Relaxed structures: P21/c TlAsS2(001) on Fm-3m MgO(100)

1 cell of TlAsS2(001) on 8 of MgO(100), with [100] along [011]; the film is strained by +4.2% and −3.1% in the plane and +0.3% along its normal. The learned potential PET-MAD placed the film on the substrate, for up to three pairs of terminations. DFT then relaxed up to 6 Å on each side of the interface, with the rest of the substrate held and the rest of the film rigid, and the same atoms of each slab alone.

The interface (16 As, 72 Mg, 72 O, 32 S and 16 Tl atoms), relaxed in r2SCAN+rVV10:
208
Lattice="5.9181 0 0 0 11.8363 0 0 0 56" pbc="T T F"
Mg 2.956 0 7.29
Mg 5.915 0 7.29
O 1.477 1.479 7.274
O 4.436 1.479 7.274
Mg 2.956 2.959 7.29
Mg 5.915 2.959 7.29
O 1.477 4.438 7.274
O 4.436 4.438 7.274
Mg 2.956 5.918 7.29
Mg 5.915 5.918 7.29
O 1.477 7.397 7.274
O 4.436 7.397 7.274
Mg 2.956 8.877 7.29
Mg 5.915 8.877 7.29
O 1.477 10.357 7.274
O 4.436 10.357 7.274
O 2.956 0 9.397
O 5.915 0 9.397
Mg 1.477 1.479 9.379
Mg 4.436 1.479 9.379
O 2.956 2.959 9.397
O 5.915 2.959 9.397
Mg 1.477 4.439 9.379
Mg 4.436 4.439 9.379
O 2.956 5.918 9.397
O 5.915 5.918 9.397
Mg 1.477 7.397 9.379
Mg 4.436 7.397 9.379
O 2.956 8.877 9.397
O 5.915 8.877 9.397
Mg 1.477 10.357 9.379
Mg 4.436 10.357 9.379
Mg 2.957 0 11.473
Mg 5.916 0 11.473
O 1.478 1.479 11.491
O 4.437 1.479 11.491
Mg 2.957 2.959 11.473
Mg 5.916 2.959 11.473
O 1.478 4.438 11.491
O 4.437 4.438 11.491
Mg 2.957 5.918 11.473
Mg 5.916 5.918 11.473
O 1.478 7.397 11.491
O 4.437 7.397 11.491
Mg 2.957 8.877 11.473
Mg 5.916 8.877 11.473
O 1.478 10.356 11.491
O 4.437 10.356 11.491
O 0 0 13.573
O 2.959 0 13.573
Mg 1.48 1.48 13.573
Mg 4.439 1.48 13.573
O 0 2.959 13.573
O 2.959 2.959 13.573
Mg 1.48 4.439 13.573
Mg 4.439 4.439 13.573
O 0 5.918 13.573
O 2.959 5.918 13.573
Mg 1.48 7.398 13.573
Mg 4.439 7.398 13.573
O 0 8.877 13.573
O 2.959 8.877 13.573
Mg 1.48 10.357 13.573
Mg 4.439 10.357 13.573
Mg 0 0 15.666
Mg 2.959 0 15.666
O 1.48 1.48 15.666
O 4.439 1.48 15.666
Mg 0 2.959 15.666
Mg 2.959 2.959 15.666
O 1.48 4.439 15.666
O 4.439 4.439 15.666
Mg 0 5.918 15.666
Mg 2.959 5.918 15.666
O 1.48 7.398 15.666
O 4.439 7.398 15.666
Mg 0 8.877 15.666
Mg 2.959 8.877 15.666
O 1.48 10.357 15.666
O 4.439 10.357 15.666
O 0 0 17.758
O 2.959 0 17.758
Mg 1.48 1.48 17.758
Mg 4.439 1.48 17.758
O 0 2.959 17.758
O 2.959 2.959 17.758
Mg 1.48 4.439 17.758
Mg 4.439 4.439 17.758
O 0 5.918 17.758
O 2.959 5.918 17.758
Mg 1.48 7.398 17.758
Mg 4.439 7.398 17.758
O 0 8.877 17.758
O 2.959 8.877 17.758
Mg 1.48 10.357 17.758
Mg 4.439 10.357 17.758
Mg 2.958 0.002 19.849
Mg 5.917 0.003 19.855
O 1.478 1.482 19.86
O 4.438 1.481 19.86
Mg 2.959 2.963 19.863
Mg 5.917 2.963 19.858
O 1.478 4.438 19.865
O 4.438 4.438 19.864
Mg 2.958 5.913 19.86
Mg 5.917 5.914 19.863
O 1.479 7.394 19.861
O 4.437 7.394 19.86
Mg 2.958 8.872 19.855
Mg 5.917 8.871 19.85
O 1.478 10.355 19.855
O 4.438 10.355 19.855
O 5.916 8.872 21.945
Mg 1.473 10.351 21.941
Mg 4.441 10.354 21.941
O 2.958 11.832 21.932
Mg 1.478 1.491 21.958
Mg 4.438 1.491 21.961
O 2.96 2.96 21.972
O 5.915 2.958 21.964
Mg 1.478 4.438 21.98
Mg 4.437 4.435 21.98
O 2.959 5.915 21.968
O 5.913 5.918 21.972
Mg 1.479 7.385 21.964
Mg 4.434 7.383 21.962
O 2.957 8.875 21.954
O 5.916 11.834 21.955
Mg 2.947 11.825 23.95
Mg 2.963 8.872 24.041
Mg 5.905 8.867 23.991
Mg 0 0.003 24.055
O 1.484 1.467 24.064
O 4.435 1.471 24.09
Mg 0.013 2.952 24.055
Mg 2.944 2.967 24.127
O 1.47 4.445 24.08
O 4.442 4.435 24.117
Mg 2.949 5.912 24.064
Mg 5.915 5.919 24.107
O 1.48 7.404 24.09
O 4.429 7.4 24.089
O 1.479 10.35 24.075
O 4.438 10.354 24.065
Tl 3.326 0.325 26.747
Tl 0.568 9.028 26.907
As 5.152 3.546 27.027
S 2.977 3.29 27.146
S 0.404 0.185 27.181
S 5.486 5.8 27.391
S 3.497 8.778 27.645
As 3.246 6.441 27.707
S 5.705 2.898 29.25
As 0.107 0.589 29.283
S 3.793 11.703 29.675
S 0.253 9.033 29.838
S 3.018 6.159 29.864
As 4.008 9.37 29.863
Tl 2.761 3.234 30.186
Tl 0.124 6.155 30.816
Tl 1.635 10.617 32.151
Tl 4.873 1.745 32.709
S 4.702 10.569 32.986
As 3.585 7.32 33.121
S 1.439 7.715 33.288
S 3.801 5.025 33.51
S 1.901 2.076 33.698
As 1.588 4.387 33.859
As 4.51 10.293 35.13
S 4.194 7.984 35.299
S 2.302 10.937 35.49
S 4.646 1.802 35.7
As 2.501 1.393 35.867
S 1.399 4.653 36.002
Tl 1.223 7.67 36.279
Tl 4.461 4.698 36.838
Tl 0.16 0.282 38.134
Tl 3.395 9.155 38.693
S 3.223 0.333 38.968
As 2.123 3.577 39.103
S 5.894 3.185 39.263
S 2.316 5.873 39.479
S 0.419 8.828 39.672
As 0.109 6.52 39.829
As 3.034 0.598 41.114
S 2.736 2.912 41.276
S 0.825 11.794 41.474
S 3.185 9.095 41.68
As 1.039 9.503 41.84
S 5.847 6.247 41.974
Tl 5.678 3.232 42.251
Tl 2.993 6.203 42.815
Tl 4.531 10.56 44.144
Tl 1.744 1.654 44.703
S 1.664 10.503 45.01
As 0.635 7.304 45.21
S 4.397 7.677 45.311
S 4.696 2.075 45.597
S 0.832 4.987 45.616
As 4.508 4.399 45.816
As 1.404 10.343 47.17
S 1.192 8.001 47.359
S 5.073 10.897 47.379
S 1.492 1.638 47.724
As 5.236 1.329 47.767
S 4.231 4.614 47.971
Tl 4.148 7.686 48.328
Tl 1.364 4.383 48.776

The strained slab of P21/c TlAsS2(001) alone (16 As, 32 S and 16 Tl atoms), relaxed in r2SCAN+rVV10:
64
Lattice="5.9181 0 0 0 11.8363 0 0 0 35.84" pbc="T T F"
Tl 3.24 0.494 6.678
Tl 0.449 9.049 7.155
S 0.372 0.241 7.449
As 5.225 3.565 7.619
S 3.053 3.249 7.697
S 5.409 5.832 8.015
S 3.386 8.737 8.054
As 3.147 6.394 8.249
As 0.087 0.495 9.59
S 5.781 2.816 9.781
S 3.74 11.734 9.808
S 0.191 9.059 10.103
As 3.947 9.43 10.2
S 2.877 6.194 10.404
Tl 2.807 3.228 10.714
Tl 0.012 6.18 11.26
Tl 1.581 10.519 12.581
Tl 4.819 1.648 13.139
S 4.648 10.472 13.416
As 3.531 7.222 13.551
S 1.385 7.617 13.718
S 3.748 4.927 13.94
S 1.847 1.979 14.127
As 1.534 4.29 14.289
As 4.456 10.195 15.56
S 4.14 7.887 15.728
S 2.248 10.84 15.92
S 4.591 1.705 16.13
As 2.447 1.296 16.297
S 1.345 4.556 16.432
Tl 1.169 7.572 16.709
Tl 4.407 4.6 17.267
Tl 0.106 0.185 18.564
Tl 3.341 9.058 19.123
S 3.169 0.236 19.398
As 2.069 3.48 19.533
S 5.84 3.088 19.692
S 2.262 5.776 19.909
S 0.365 8.731 20.101
As 0.055 6.423 20.259
As 2.98 0.501 21.543
S 2.682 2.814 21.706
S 0.77 11.697 21.903
S 3.131 8.998 22.11
As 0.985 9.405 22.27
S 5.793 6.15 22.403
Tl 5.624 3.134 22.681
Tl 2.939 6.105 23.245
Tl 4.477 10.463 24.574
Tl 1.69 1.557 25.133
S 1.61 10.405 25.44
As 0.581 7.207 25.639
S 4.343 7.58 25.741
S 4.643 1.977 26.027
S 0.778 4.89 26.046
As 4.454 4.301 26.246
As 1.35 10.246 27.6
S 1.137 7.904 27.789
S 5.019 10.8 27.809
As 5.181 1.232 28.196
S 1.438 1.54 28.154
S 4.176 4.516 28.4
Tl 4.094 7.588 28.758
Tl 1.31 4.286 29.206
